Relaxed structures: P63/mmc PtSn(10-10) on P-4m2 AlInP2(112) [zincblende (110)]

2 cells of PtSn(10-10) on 1 of AlInP2(112), with [0001] along [1-10]; the film is strained by +3.5% and −2.8% in the plane and +0.4% along its normal. The learned potential PET-MAD placed the film on the substrate, for up to three pairs of terminations. DFT then relaxed up to 6 Å on each side of the interface, with the rest of the substrate held and the rest of the film rigid, and the same atoms of each slab alone.

The interface (9 Al, 9 In, 18 P, 16 Pt and 16 Sn atoms), relaxed in r2SCAN+rVV10:
68
Lattice="5.6563 0 0 0 8.0216 0 0 0 44.8" pbc="T T F"
P 4.181 5.844 7.002
P 3.98 2.04 7.164
Al 5.234 3.911 7.727
In 5.264 7.989 7.681
Al 2.815 1.945 9.225
P 1.394 3.85 9.203
In 2.826 5.938 9.177
P 1.422 0.022 9.395
P 4.225 1.855 11.178
In 5.631 3.963 11.32
P 4.2 6.053 11.348
Al 5.641 7.956 11.312
P 1.414 7.875 13.202
In 2.828 1.949 13.292
Al 2.828 5.96 13.292
P 1.414 4.045 13.382
P 4.242 5.881 15.208
Al 0 3.966 15.298
In 0 7.977 15.298
P 4.242 2.051 15.388
P 1.414 3.887 17.213
Al 2.828 1.972 17.303
In 2.828 5.983 17.303
P 1.414 0.057 17.393
P 4.272 1.887 19.179
Al 0.026 7.993 19.338
In 0.038 3.978 19.36
P 4.279 6.074 19.357
In 2.815 1.979 21.22
Al 2.843 6.001 21.226
P 1.412 7.896 21.295
P 1.44 4.095 21.492
P 4.319 5.906 23.076
P 4.451 2.083 23.152
Al 0.117 4.04 23.57
In 0.138 7.96 23.572
Sn 2.792 5.988 25.045
Sn 2.827 2.02 25.056
Pt 1.245 4.001 25.82
Pt 1.356 8.018 25.989
Pt 4.146 4.018 26.335
Pt 4.184 8 26.3
Sn 5.63 2.002 27.286
Sn 5.649 6.005 27.29
Sn 2.61 4.001 28.457
Sn 2.645 8.016 28.47
Pt 1.258 1.998 29.693
Pt 4.096 1.998 29.658
Pt 1.259 6.008 29.695
Pt 4.097 6.008 29.654
Sn 5.478 4.003 30.886
Sn 5.478 8.014 30.886
Sn 2.651 1.997 32.022
Sn 2.651 6.008 32.022
Pt 1.236 4.001 33.23
Pt 4.063 4.001 33.229
Pt 1.236 8.012 33.23
Pt 4.063 8.011 33.229
Sn 5.479 1.996 34.448
Sn 5.479 6.007 34.448
Sn 2.651 3.996 35.576
Sn 2.651 8.007 35.576
Pt 1.256 1.99 36.744
Pt 4.045 1.988 36.745
Pt 1.256 6.001 36.744
Pt 4.045 5.999 36.745
Sn 5.481 3.997 37.853
Sn 5.481 8.008 37.853

The strained slab of P63/mmc PtSn(10-10) alone (16 Pt and 16 Sn atoms), relaxed in r2SCAN+rVV10:
32
Lattice="5.6563 0 0 0 8.0216 0 0 0 25.92" pbc="T T F"
Sn 2.729 1.997 6.569
Sn 2.729 6.008 6.569
Pt 1.322 4.003 7.713
Pt 4.135 4.003 7.714
Pt 1.322 8.014 7.713
Pt 4.135 8.014 7.714
Sn 5.557 1.998 8.78
Sn 5.557 6.008 8.78
Sn 2.728 4.004 9.997
Sn 2.728 8.015 9.997
Pt 1.305 1.999 11.172
Pt 4.152 1.999 11.171
Pt 1.305 6.01 11.172
Pt 4.152 6.01 11.171
Sn 5.557 4.005 12.392
Sn 5.557 8.016 12.392
Sn 2.729 1.999 13.527
Sn 2.729 6.009 13.527
Pt 1.314 4.003 14.736
Pt 4.142 4.002 14.735
Pt 1.314 8.014 14.736
Pt 4.142 8.013 14.735
Sn 5.557 1.998 15.954
Sn 5.557 6.009 15.954
Sn 2.73 3.998 17.081
Sn 2.73 8.009 17.081
Pt 1.335 1.992 18.25
Pt 1.335 6.003 18.25
Pt 4.124 1.99 18.251
Pt 4.124 6.001 18.251
Sn 5.56 3.999 19.359
Sn 5.56 8.009 19.359
